Relaxed structures: Cd0.125Zn0.875O/Mg0.1875Zn0.8125O on ZnO(0001)

Each layer is strained to the substrate's lattice, and an alloy is one quasirandom cell.

A superlattice of the two layers (Cd4Mg6O48Zn38), relaxed in r2SCAN:
96
Lattice="6.456 0 0 -3.228 5.5911 0 0 0 31.6772" pbc="T T T"
O 1.733 0.909 0.597
O 4.723 0.909 0.597
O 0 3.875 0.627
O 3.228 3.731 0.654
Zn -1.636 4.691 1.295
Zn 1.636 4.691 1.295
Cd 0 1.876 1.41
Zn 3.228 1.892 1.36
O -1.729 4.765 3.259
O 1.729 4.765 3.259
O 3.228 1.889 3.364
O 0 1.802 3.566
Zn 3.228 3.762 4
Zn 1.645 0.943 4.077
Zn 4.811 0.943 4.076
Cd 0 3.856 4.159
O 3.228 3.731 5.993
O 1.626 0.905 6.059
O 4.829 0.905 6.059
O 0 3.718 6.319
Zn 0 1.805 6.733
Zn 3.228 1.875 6.678
Zn -1.66 4.656 6.77
Zn 1.66 4.656 6.77
O 3.228 1.879 8.644
O 0 1.842 8.721
O -1.643 4.654 8.727
O 1.643 4.655 8.727
Zn 1.64 0.935 9.326
Zn 4.816 0.935 9.326
Zn 0 3.729 9.301
Zn 3.228 3.7 9.387
O 1.735 0.898 11.274
O 4.721 0.898 11.274
O 0 3.854 11.273
O 3.228 3.706 11.359
Zn -1.627 4.676 11.955
Zn 1.626 4.676 11.955
Cd 0 1.864 12.087
Zn 3.228 1.864 12.057
O -1.736 4.753 13.924
O 1.735 4.753 13.924
O 3.228 1.874 14.055
O 0 1.783 14.246
Zn 3.228 3.751 14.685
Zn 1.644 0.92 14.761
Zn 4.811 0.92 14.761
Cd 0 3.848 14.803
O 1.63 0.91 16.735
O 4.826 0.91 16.735
O 3.228 3.703 16.679
O 0 3.699 16.96
Mg 3.228 1.845 17.345
Mg 0 1.8 17.363
Zn -1.646 4.656 17.416
Zn 1.646 4.656 17.416
O 0 1.817 19.322
O 3.228 1.874 19.304
O -1.64 4.638 19.379
O 1.641 4.638 19.379
Zn 0 3.695 19.942
Zn 1.633 0.923 19.977
Zn 4.823 0.924 19.977
Mg 3.228 3.7 20.007
O 1.622 0.913 21.945
O 4.835 0.913 21.945
O 0 3.7 21.921
O 3.228 3.698 21.95
Zn 0 1.841 22.568
Zn 3.228 1.844 22.606
Zn -1.61 4.633 22.567
Zn 1.611 4.633 22.567
O 0 1.856 24.537
O -1.61 4.649 24.533
O 1.61 4.649 24.533
O 3.228 1.853 24.568
Zn 1.607 0.913 25.177
Zn 4.85 0.914 25.177
Zn 0 3.72 25.177
Zn 3.228 3.731 25.171
O 1.607 0.95 27.142
O 4.85 0.95 27.142
O 0 3.718 27.142
O 3.228 3.724 27.132
Mg 3.228 1.861 27.721
Mg 0 1.864 27.766
Zn -1.614 4.674 27.757
Zn 1.614 4.674 27.757
O 0 1.885 29.726
O 3.228 1.911 29.666
O -1.636 4.666 29.723
O 1.636 4.666 29.723
Zn 1.644 0.952 30.321
Zn 4.813 0.952 30.321
Zn 0 3.764 30.343
Mg 3.228 3.733 30.364

A superlattice of the two layers (Cd3Mg4O48Zn41), relaxed in r2SCAN:
96
Lattice="6.456 0 0 -3.228 5.5911 0 0 0 31.6772" pbc="T T T"
O 0 1.773 0.641
O -1.723 4.749 0.637
O 1.723 4.749 0.637
O 3.228 1.884 0.727
Zn 1.607 0.959 1.364
Zn 4.849 0.959 1.364
Cd 0 3.764 1.449
Zn 3.228 3.753 1.357
O 3.228 3.741 3.341
O 1.609 0.937 3.356
O 4.847 0.937 3.356
O 0 3.73 3.617
Zn 3.228 1.877 3.998
Zn 0 1.828 4.083
Zn -1.652 4.684 4.07
Zn 1.653 4.684 4.07
O 3.228 1.888 5.971
O -1.642 4.674 6.036
O 1.643 4.674 6.036
O 0 1.862 6.064
Zn 0 3.756 6.625
Zn 1.64 0.946 6.664
Zn 4.816 0.947 6.664
Zn 3.228 3.718 6.706
O 1.735 0.903 8.614
O 4.722 0.904 8.614
O 0 3.869 8.602
O 3.228 3.718 8.687
Zn -1.625 4.682 9.303
Zn 1.625 4.682 9.303
Cd 0 1.88 9.419
Zn 3.228 1.876 9.391
O -1.73 4.746 11.275
O 1.73 4.746 11.275
O 3.228 1.874 11.395
O 0 1.781 11.579
Zn 3.228 3.748 12.035
Zn 1.643 0.923 12.102
Zn 4.813 0.923 12.102
Cd 0 3.835 12.176
O 3.228 3.709 14.038
O 1.629 0.887 14.087
O 4.827 0.887 14.087
O 0 3.701 14.337
Zn 3.228 1.846 14.728
Zn 0 1.789 14.756
Zn -1.651 4.642 14.804
Zn 1.651 4.642 14.804
O 0 1.812 16.733
O 3.228 1.856 16.705
O -1.642 4.626 16.765
O 1.642 4.627 16.765
Zn 0 3.695 17.333
Zn 1.631 0.906 17.368
Zn 4.825 0.906 17.368
Mg 3.228 3.688 17.392
O 1.622 0.904 19.34
O 4.834 0.904 19.34
O 0 3.694 19.317
O 3.228 3.688 19.339
Zn 0 1.834 19.964
Zn 3.228 1.835 20.005
Zn -1.613 4.624 19.965
Zn 1.613 4.624 19.965
O 0 1.84 21.937
O -1.614 4.634 21.935
O 1.614 4.634 21.935
O 3.228 1.842 21.969
Zn 1.608 0.9 22.58
Zn 4.847 0.9 22.58
Zn 0 3.707 22.576
Zn 3.228 3.715 22.59
O 1.61 0.938 24.548
O 4.846 0.938 24.548
O 0 3.707 24.544
O 3.228 3.711 24.559
Mg 3.228 1.843 25.149
Mg 0 1.851 25.167
Zn -1.607 4.665 25.171
Zn 1.607 4.665 25.171
O 0 1.878 27.124
O 3.228 1.892 27.101
O -1.623 4.667 27.146
O 1.623 4.667 27.146
Zn 1.63 0.953 27.764
Zn 4.826 0.953 27.764
Zn 0 3.745 27.778
Mg 3.228 3.732 27.76
O 1.629 0.959 29.732
O 4.827 0.959 29.732
O 3.228 3.726 29.712
O 0 3.747 29.76
Zn 0 1.866 30.359
Zn 3.228 1.887 30.417
Zn -1.634 4.682 30.362
Zn 1.634 4.682 30.362
